Relaxed structures: I4/mmm TiAl3(001) on Cmcm LaRh(010)

9 cells of TiAl3(001) on 8 of LaRh(010), with [010] along [10-1]; the film is strained by +1.2% and −2.0% in the plane and +0.2% along its normal. The learned potential PET-MAD placed the film on the substrate, for up to three pairs of terminations. DFT then relaxed up to 6 Å on each side of the interface, with the rest of the substrate held and the rest of the film rigid, and the same atoms of each slab alone.

The interface (81 Al, 32 La, 32 Rh and 27 Ti atoms), relaxed in r2SCAN+rVV10:
172
Lattice="7.9319 8.1957 0 -7.9319 8.1957 0 0 0 35.84" pbc="T T F"
La -1.988 5.126 6.957
La 1.978 5.126 6.957
La -5.954 9.224 6.957
La -1.988 9.224 6.957
La 1.978 9.224 6.957
La 5.944 9.224 6.957
La -1.988 13.322 6.957
La 1.978 13.322 6.957
Rh -0.012 3.072 7.53
Rh -3.978 7.17 7.53
Rh -0.012 7.17 7.53
Rh 3.954 7.17 7.53
Rh -3.978 11.267 7.53
Rh -0.012 11.267 7.53
Rh 3.954 11.267 7.53
Rh -0.012 15.365 7.53
Rh -0.001 1.025 9.536
Rh -3.966 5.122 9.536
Rh -0.001 5.122 9.536
Rh 3.966 5.122 9.536
Rh -3.966 9.22 9.536
Rh 0 9.22 9.536
Rh 3.965 9.22 9.536
Rh 0 13.318 9.536
La -1.988 3.076 10.059
La 1.978 3.076 10.059
La -5.954 7.174 10.059
La -1.988 7.174 10.059
La 1.978 7.174 10.059
La 5.944 7.174 10.059
La -1.988 11.272 10.059
La 1.978 11.272 10.059
La 0.008 5.077 12.526
La -4.017 9.222 12.484
La 0.007 13.367 12.526
La 0.029 1.027 12.558
La -3.986 5.123 12.565
La 3.947 5.126 12.565
La 0.009 9.222 12.645
La 3.916 9.222 12.593
Rh -2.007 7.178 13.083
Rh -2.006 11.267 13.082
Rh -1.995 2.955 13.195
Rh 1.978 7.085 13.167
Rh 5.937 7.294 13.195
Rh 1.979 11.357 13.166
Rh 2.006 3.156 13.296
Rh -5.926 7.092 13.297
Rh -2.063 5.094 15.211
Rh -2.063 13.349 15.211
La 0.056 6.898 15.548
La -3.772 7.249 15.545
La -3.772 11.195 15.546
La 0.057 11.545 15.548
La -0.087 3.053 15.565
La 3.89 7.114 15.636
La 3.889 11.33 15.636
La -0.089 15.391 15.565
Rh 1.992 4.971 15.827
Rh 5.836 9.222 15.79
Rh 1.991 13.473 15.828
Rh -6.013 9.221 16.662
Rh -0.969 9.222 16.652
Rh 1.879 9.222 16.973
Al -2.048 5.116 17.853
Al -2.048 13.327 17.853
Al -2.028 2.327 18.195
Al 0.628 5.02 18.235
Al 3.191 5.005 18.184
Al -4.74 5.242 18.184
Al 5.904 7.92 18.195
Al 0.628 13.424 18.236
Al -2.181 7.885 18.333
Al -2.181 10.559 18.333
Al 0.473 7.888 18.44
Al 0.473 10.555 18.44
Al 0.587 2.329 18.487
Al -7.345 7.918 18.487
Al -4.788 7.906 18.461
Al 3.15 7.86 18.476
Al -4.788 10.537 18.46
Al 3.15 10.583 18.476
Ti -3.408 3.774 20.221
Ti 4.524 6.474 20.221
Al -0.785 3.751 20.342
Ti -0.783 6.449 20.273
Ti -0.783 11.995 20.273
Al -0.785 14.693 20.342
Ti -0.788 1.026 20.42
Ti 1.868 3.753 20.413
Ti -6.064 6.495 20.413
Al -3.418 6.481 20.366
Al 1.867 6.453 20.412
Ti 1.848 9.222 20.434
Al 4.527 9.222 20.422
Al -3.418 11.962 20.366
Al 1.867 11.99 20.412
Ti -3.44 9.222 20.451
Al -0.816 9.222 20.474
Al -6.073 9.222 20.557
Al -2.111 2.398 22.492
Al 0.528 2.4 22.531
Al -4.744 5.115 22.494
Al -2.102 5.118 22.47
Al 0.536 5.121 22.495
Al 3.188 5.132 22.494
Al -7.404 7.848 22.531
Al -4.743 7.843 22.535
Al -2.104 7.842 22.511
Al 0.542 7.847 22.51
Al 5.821 7.849 22.492
Al 3.181 7.855 22.508
Al -4.743 10.601 22.535
Al -2.104 10.601 22.511
Al 0.542 10.597 22.51
Al 3.181 10.588 22.508
Al -2.102 13.326 22.47
Al 0.536 13.322 22.495
Ti -0.783 3.758 24.629
Ti -3.427 6.49 24.629
Ti 1.861 6.49 24.629
Ti -6.071 9.222 24.629
Ti -0.783 9.222 24.629
Ti 4.505 9.222 24.629
Ti -3.427 11.953 24.629
Ti 1.861 11.953 24.629
Ti -0.783 14.685 24.629
Al -0.785 1.026 24.691
Al -3.429 3.758 24.691
Al 1.859 3.758 24.691
Al -6.073 6.49 24.691
Al -0.785 6.49 24.691
Al 4.503 6.49 24.691
Al -3.429 9.222 24.691
Al 1.859 9.222 24.691
Al -0.785 11.954 24.691
Al -2.107 2.392 26.833
Al 0.537 2.391 26.832
Al -4.751 5.124 26.833
Al -2.107 5.123 26.832
Al 0.537 5.124 26.833
Al 3.181 5.123 26.832
Al -7.395 7.856 26.833
Al -4.751 7.855 26.832
Al -2.107 7.856 26.833
Al 0.537 7.855 26.832
Al 3.181 7.856 26.833
Al 5.825 7.855 26.832
Al -4.751 10.588 26.833
Al -2.107 10.587 26.832
Al 0.537 10.588 26.833
Al 3.181 10.587 26.832
Al -2.107 13.32 26.833
Al 0.537 13.319 26.832
Ti -0.787 1.023 28.885
Ti -3.431 3.755 28.885
Ti 1.857 3.755 28.885
Ti -6.075 6.487 28.885
Ti -0.787 6.487 28.885
Ti 4.501 6.487 28.885
Ti -3.431 9.219 28.885
Ti 1.857 9.219 28.885
Ti -0.787 11.95 28.885
Al -0.788 3.755 28.985
Al -3.432 6.487 28.985
Al 1.856 6.487 28.985
Al -6.076 9.219 28.985
Al -0.788 9.219 28.985
Al 4.5 9.219 28.985
Al -3.432 11.951 28.985
Al 1.856 11.951 28.985
Al -0.788 14.683 28.985

The strained slab of I4/mmm TiAl3(001) alone (81 Al and 27 Ti atoms), relaxed in r2SCAN+rVV10:
108
Lattice="7.9319 8.1957 0 -7.9319 8.1957 0 0 0 24" pbc="T T F"
Al -2.109 2.393 6.688
Al 0.535 2.392 6.688
Al -4.753 5.124 6.687
Al -2.109 5.124 6.688
Al 0.535 5.124 6.687
Al 3.179 5.124 6.688
Al -7.397 7.856 6.687
Al -4.753 7.856 6.688
Al -2.109 7.857 6.688
Al 0.535 7.855 6.688
Al 3.179 7.856 6.687
Al 5.823 7.856 6.688
Al -4.753 10.588 6.687
Al -2.109 10.588 6.688
Al 0.535 10.588 6.687
Al 3.179 10.587 6.688
Al -2.109 13.32 6.687
Al 0.535 13.319 6.688
Ti -0.787 1.026 8.692
Ti -3.431 3.758 8.692
Ti 1.857 3.758 8.692
Ti -6.075 6.49 8.692
Ti -0.787 6.49 8.692
Ti 4.501 6.49 8.692
Ti -3.431 9.222 8.692
Ti 1.857 9.222 8.692
Ti -0.787 11.954 8.692
Al -0.787 3.758 8.786
Al -3.431 6.49 8.786
Al 1.857 6.49 8.786
Al -6.075 9.222 8.786
Al -0.787 9.222 8.786
Al 4.501 9.222 8.786
Al -3.431 11.954 8.786
Al 1.857 11.954 8.786
Al -0.787 14.686 8.786
Al -2.11 2.392 10.849
Al 0.534 2.392 10.85
Al -4.753 5.124 10.849
Al -2.11 5.124 10.85
Al 0.534 5.124 10.849
Al 3.178 5.124 10.85
Al -7.397 7.856 10.849
Al -4.754 7.856 10.85
Al -2.11 7.856 10.849
Al 0.534 7.856 10.849
Al 3.178 7.856 10.849
Al 5.822 7.856 10.85
Al -4.754 10.588 10.849
Al -2.11 10.588 10.85
Al 0.534 10.588 10.849
Al 3.178 10.588 10.85
Al -2.11 13.32 10.849
Al 0.534 13.32 10.85
Al -0.79 1.027 13.031
Al -3.434 3.759 13.031
Ti -0.787 3.758 12.969
Al 1.854 3.759 13.031
Al -6.078 6.49 13.031
Ti -3.431 6.49 12.969
Al -0.79 6.49 13.031
Ti 1.857 6.49 12.969
Al 4.498 6.49 13.031
Ti -6.075 9.222 12.969
Al -3.434 9.222 13.031
Ti -0.787 9.222 12.969
Al 1.854 9.222 13.031
Ti 4.501 9.222 12.969
Ti -3.431 11.954 12.969
Al -0.79 11.954 13.031
Ti 1.857 11.954 12.969
Ti -0.787 14.685 12.969
Al -2.111 2.392 15.172
Al 0.532 2.391 15.171
Al -4.755 5.124 15.172
Al -2.111 5.123 15.171
Al 0.532 5.124 15.172
Al 3.176 5.123 15.171
Al -7.4 7.856 15.172
Al -4.755 7.855 15.171
Al -2.112 7.856 15.172
Al 0.532 7.855 15.171
Al 3.176 7.856 15.172
Al 5.82 7.855 15.171
Al -4.756 10.588 15.172
Al -2.111 10.587 15.171
Al 0.532 10.588 15.172
Al 3.176 10.587 15.171
Al -2.111 13.32 15.172
Al 0.533 13.319 15.171
Ti -0.792 1.023 17.225
Ti -3.436 3.755 17.225
Ti 1.852 3.755 17.225
Ti -6.08 6.487 17.225
Ti -0.792 6.487 17.225
Ti 4.496 6.487 17.225
Ti -3.436 9.219 17.225
Ti 1.852 9.219 17.225
Ti -0.792 11.95 17.225
Al -0.793 3.755 17.325
Al -3.437 6.487 17.325
Al 1.851 6.487 17.325
Al -6.081 9.219 17.325
Al -0.793 9.219 17.325
Al 4.495 9.219 17.325
Al -3.437 11.951 17.325
Al 1.851 11.951 17.325
Al -0.793 14.683 17.325

The interface (81 Al, 32 La, 32 Rh and 27 Ti atoms), relaxed in r2SCAN+rVV10:
172
Lattice="7.9319 8.1957 0 -7.9319 8.1957 0 0 0 35.84" pbc="T T F"
La -1.988 5.126 7.047
La 1.978 5.126 7.047
La -5.954 9.224 7.047
La -1.988 9.224 7.047
La 1.978 9.224 7.047
La 5.944 9.224 7.047
La -1.988 13.322 7.047
La 1.978 13.322 7.047
Rh -0.012 3.072 7.62
Rh -3.978 7.17 7.62
Rh -0.012 7.17 7.62
Rh 3.954 7.17 7.62
Rh -3.978 11.267 7.62
Rh -0.012 11.267 7.62
Rh 3.954 11.267 7.62
Rh -0.012 15.365 7.62
Rh -0.001 1.025 9.625
Rh -3.966 5.122 9.625
Rh -0.001 5.122 9.625
Rh 3.966 5.122 9.625
Rh -3.966 9.22 9.625
Rh 0 9.22 9.625
Rh 3.965 9.22 9.625
Rh 0 13.318 9.625
La -1.988 3.076 10.149
La 1.978 3.076 10.149
La -5.954 7.174 10.149
La -1.988 7.174 10.149
La 1.978 7.174 10.149
La 5.944 7.174 10.149
La -1.988 11.272 10.149
La 1.978 11.272 10.149
La 0.042 1.055 12.637
La -3.95 5.127 12.632
La -0.033 5.127 12.632
La 3.946 5.13 12.605
La -4.019 9.202 12.637
La 0.042 9.203 12.64
La 3.913 9.25 12.634
La 0.004 13.325 12.606
Rh 5.939 7.291 13.223
Rh -1.993 11.166 13.231
Rh -1.996 2.997 13.31
Rh 1.978 3.184 13.284
Rh -5.966 7.066 13.29
Rh 1.977 7.066 13.287
Rh -1.996 7.252 13.304
Rh 1.965 11.377 13.286
Rh -2.015 13.339 15.219
Rh -2.01 5.132 15.41
La 0.004 3.108 15.621
La -4.02 7.168 15.62
La -0.006 7.168 15.62
La 3.994 7.173 15.588
La -3.937 11.309 15.589
La -0.093 11.308 15.59
La 3.903 11.304 15.62
La -0.091 15.371 15.589
Rh 1.929 5.142 15.883
Rh -2.012 9.167 15.931
Rh 5.921 9.313 15.926
Rh 1.973 13.337 15.891
Rh -5.979 9.241 16.634
Rh 1.941 9.245 16.633
Al -2.025 5.152 17.969
Ti -2.025 13.348 18.131
Al 3.251 5.154 18.166
Al 5.907 7.9 18.198
Al -2.024 10.602 18.2
Al 0.63 13.349 18.168
Ti -2.024 2.426 18.268
Ti -4.673 5.152 18.282
Ti 0.622 5.152 18.282
Ti -2.025 7.881 18.27
Ti -7.295 7.899 18.383
Ti 3.243 7.899 18.382
Ti -4.69 10.607 18.384
Ti 0.639 10.607 18.384
Al -4.683 7.913 18.55
Al 0.633 2.394 18.556
Al 0.633 7.913 18.552
Al 3.249 10.591 18.554
Al 4.588 6.512 20.417
Al -3.344 11.993 20.417
Al -0.709 11.993 20.417
Al -0.71 14.708 20.417
Al -0.723 1.035 20.465
Al -3.33 3.815 20.458
Al -0.723 3.816 20.457
Al 1.956 3.815 20.463
Al -6.009 6.495 20.461
Al -3.33 6.495 20.458
Al -0.723 6.495 20.458
Al 1.956 6.495 20.462
Al 4.602 9.23 20.464
Al -5.992 9.252 20.535
Al -3.33 9.275 20.464
Al -0.723 9.275 20.465
Al 1.94 9.252 20.535
Al 1.923 12.011 20.462
Al -2.027 2.424 22.585
Ti 0.618 2.423 22.621
Al -4.671 5.155 22.586
Ti -2.027 5.155 22.586
Al 0.617 5.155 22.586
Ti 3.265 5.155 22.6
Al -7.321 7.879 22.597
Ti -4.672 7.888 22.622
Al -2.027 7.886 22.584
Ti 0.618 7.888 22.621
Al 3.267 7.878 22.597
Ti 5.905 7.883 22.6
Al -4.665 10.628 22.597
Ti -2.027 10.623 22.6
Al 0.611 10.628 22.597
Ti 3.26 10.618 22.622
Al -2.027 13.351 22.553
Ti 0.613 13.351 22.6
Al -0.705 1.057 24.739
Al -3.349 3.789 24.739
Al -0.705 3.789 24.741
Al 1.939 3.789 24.739
Al -5.993 6.521 24.739
Al -3.349 6.521 24.741
Al -0.705 6.521 24.739
Al 1.939 6.521 24.741
Al 4.583 6.521 24.739
Al -5.993 9.253 24.741
Al -3.349 9.253 24.739
Al -0.705 9.253 24.741
Al 1.939 9.253 24.739
Al 4.583 9.253 24.741
Al -3.349 11.985 24.741
Al -0.705 11.985 24.739
Al 1.939 11.985 24.741
Al -0.705 14.717 24.741
Al 0.614 2.425 26.833
Al -2.03 5.156 26.833
Al 3.258 5.156 26.833
Al -4.674 7.888 26.833
Al 0.614 7.888 26.833
Al 5.902 7.888 26.833
Al -2.03 10.62 26.833
Al 3.258 10.62 26.833
Al 0.614 13.352 26.833
Ti -2.028 2.423 26.888
Ti -4.672 5.155 26.888
Ti 0.616 5.155 26.888
Ti -7.316 7.887 26.888
Ti -2.028 7.887 26.888
Ti 3.26 7.887 26.888
Ti -4.672 10.619 26.888
Ti 0.616 10.619 26.888
Ti -2.028 13.351 26.888
Al -0.707 1.062 28.936
Al -3.351 3.794 28.936
Al -0.706 3.791 28.933
Al 1.937 3.794 28.936
Al -5.995 6.526 28.936
Al -3.35 6.523 28.933
Al -0.707 6.526 28.936
Al 1.938 6.523 28.933
Al 4.581 6.526 28.936
Al -5.994 9.255 28.933
Al -3.351 9.258 28.936
Al -0.707 9.255 28.933
Al 1.937 9.258 28.936
Al 4.582 9.255 28.933
Al -3.351 11.987 28.933
Al -0.707 11.99 28.936
Al 1.937 11.987 28.933
Al -0.706 14.719 28.933

The strained slab of I4/mmm TiAl3(001) alone (81 Al and 27 Ti atoms), relaxed in r2SCAN+rVV10:
108
Lattice="7.9319 8.1957 0 -7.9319 8.1957 0 0 0 24" pbc="T T F"
Al 0.61 2.429 6.639
Al -2.032 5.16 6.65
Al 3.252 5.162 6.644
Al -4.68 7.894 6.644
Al 0.61 7.892 6.639
Al -2.033 10.624 6.65
Al 3.252 10.626 6.645
Al 0.61 13.357 6.64
Ti -2.031 2.429 6.74
Ti -4.685 5.162 6.738
Ti 0.615 5.16 6.736
Ti -7.317 7.893 6.736
Ti -2.032 7.893 6.74
Ti 3.246 7.894 6.738
Al 5.899 7.892 6.651
Ti -4.686 10.626 6.738
Ti 0.615 10.624 6.736
Ti -2.032 13.357 6.74
Al -0.713 1.071 8.83
Al -3.356 3.791 8.825
Al -0.713 3.8 8.829
Al 1.932 3.798 8.834
Al -6 6.53 8.834
Al -3.355 6.524 8.824
Al -0.713 6.534 8.83
Al 1.932 6.531 8.836
Al 4.576 6.523 8.825
Al -5.999 9.263 8.836
Al -3.356 9.255 8.825
Al -0.712 9.264 8.829
Al 1.932 9.262 8.834
Al 4.577 9.256 8.825
Al -3.355 11.988 8.825
Al -0.713 11.998 8.83
Al 1.932 11.995 8.835
Al -0.712 14.728 8.829
Al -2.035 2.43 10.957
Ti 0.61 2.431 11.01
Al -4.676 5.162 10.957
Ti -2.034 5.162 11.01
Al 0.609 5.164 10.958
Ti 3.254 5.162 11.01
Al -7.323 7.896 10.958
Ti -4.678 7.894 11.01
Al -2.035 7.894 10.957
Ti 0.61 7.895 11.009
Al 3.256 7.894 10.957
Ti 5.898 7.894 11.01
Al -4.676 10.626 10.957
Ti -2.034 10.626 11.01
Al 0.609 10.627 10.958
Ti 3.253 10.626 11.01
Al -2.035 13.358 10.957
Ti 0.61 13.359 11.009
Al -0.712 1.065 13.134
Al -3.356 3.797 13.134
Al -0.712 3.797 13.136
Al 1.932 3.797 13.134
Al -6 6.529 13.134
Al -3.356 6.529 13.136
Al -0.712 6.529 13.134
Al 1.932 6.529 13.136
Al 4.576 6.529 13.134
Al -5.999 9.26 13.136
Al -3.356 9.26 13.134
Al -0.712 9.26 13.136
Al 1.932 9.26 13.134
Al 4.576 9.26 13.136
Al -3.356 11.992 13.136
Al -0.712 11.992 13.134
Al 1.933 11.992 13.136
Al -0.712 14.724 13.136
Al 0.607 2.432 15.228
Al -2.037 5.164 15.228
Al 3.251 5.164 15.228
Al -4.681 7.896 15.228
Al 0.607 7.896 15.228
Al 5.895 7.896 15.228
Al -2.037 10.627 15.228
Al 3.251 10.627 15.228
Al 0.607 13.359 15.228
Ti -2.035 2.43 15.283
Ti -4.679 5.162 15.283
Ti 0.609 5.162 15.283
Ti -7.323 7.894 15.283
Ti -2.035 7.894 15.283
Ti 3.253 7.894 15.283
Ti -4.679 10.626 15.283
Ti 0.609 10.626 15.283
Ti -2.035 13.358 15.283
Al -0.714 1.069 17.331
Al -3.358 3.801 17.331
Al -0.713 3.799 17.329
Al 1.93 3.801 17.331
Al -6.002 6.533 17.331
Al -3.357 6.53 17.329
Al -0.714 6.533 17.331
Al 1.931 6.53 17.329
Al 4.574 6.533 17.331
Al -6.001 9.262 17.329
Al -3.358 9.265 17.331
Al -0.713 9.262 17.329
Al 1.93 9.265 17.331
Al 4.575 9.262 17.329
Al -3.357 11.994 17.329
Al -0.714 11.997 17.331
Al 1.931 11.994 17.329
Al -0.713 14.726 17.329
